Relaxed point defects in ScSnS2Br (Pnma)

Each is one defect in a periodic cell, named by the atoms that it adds and removes. Nearby atoms may have rearranged, and its site needn't be the most stable one. Unless it was free, the lattice is the bulk crystal's, which may come from another functional.

Sc in place of one Br atom (Br11S24Sc13Sn12, charge -5, atomic moments summing to 0.7 μB), loosely relaxed in r2SCAN+rVV10:
60
Lattice="9.7864 0 0 0 11.4679 0 0 0 13.1389" pbc="T T T"
Sn 2.369 11.032 0.212
Sn 2.813 6.836 0.816
S 5.107 2.888 1.65
Br 9.4 2.915 1.602
S 5.296 6.698 1.597
Br 9.138 6.674 1.602
S 5.38 10.458 1.646
Sc 2.583 2.722 1.663
Br 8.979 10.419 1.747
S 2.371 4.97 2.714
S 2.373 8.559 2.656
S 2.37 0.58 2.81
Sc 4.89 0.845 3.167
Sc 4.886 4.798 3.229
Sc 4.848 8.648 3.168
Sc 9.784 0.901 3.462
Sc 9.716 4.814 3.494
Sc 9.776 8.582 3.468
S 7.313 0.958 4.206
S 7.287 4.723 4.173
S 7.295 8.529 4.218
Br 4.261 2.843 5.081
S 0.396 2.869 5.076
S 0.325 6.666 5.111
Br 4.362 6.676 5.111
S 0.342 10.452 5.134
Br 4.387 10.457 5.144
Sn 7.665 6.641 6.037
Sn 7.665 10.46 5.987
Sn 7.757 2.801 6.072
Sn 1.955 4.773 7.105
Sn 1.937 0.93 7.153
Sn 1.973 8.575 7.161
Br 5.375 0.954 7.999
Br 5.334 4.76 8.005
Br 5.347 8.543 7.985
S 9.278 8.504 7.997
S 9.282 0.96 8.069
S 9.328 4.714 8.085
S 2.408 2.881 8.855
S 2.368 6.657 8.967
S 2.35 10.476 8.959
Sc 9.682 6.636 9.647
Sc 9.628 10.462 9.669
Sc 0.005 2.732 9.919
Sc 4.818 6.665 9.886
Sc 4.833 10.495 9.862
Sc 4.847 2.825 9.96
S 7.264 2.907 10.504
S 7.224 10.431 10.473
S 7.259 6.696 10.556
S 4.464 0.862 11.442
S 4.421 4.835 11.507
Br 0.477 8.487 11.501
S 4.343 8.571 11.476
Br 0.407 4.927 11.624
Sn 0.017 0.707 11.939
Sn 2.324 2.247 12.01
Sn 6.898 4.671 12.27
Sn 6.81 8.728 12.319
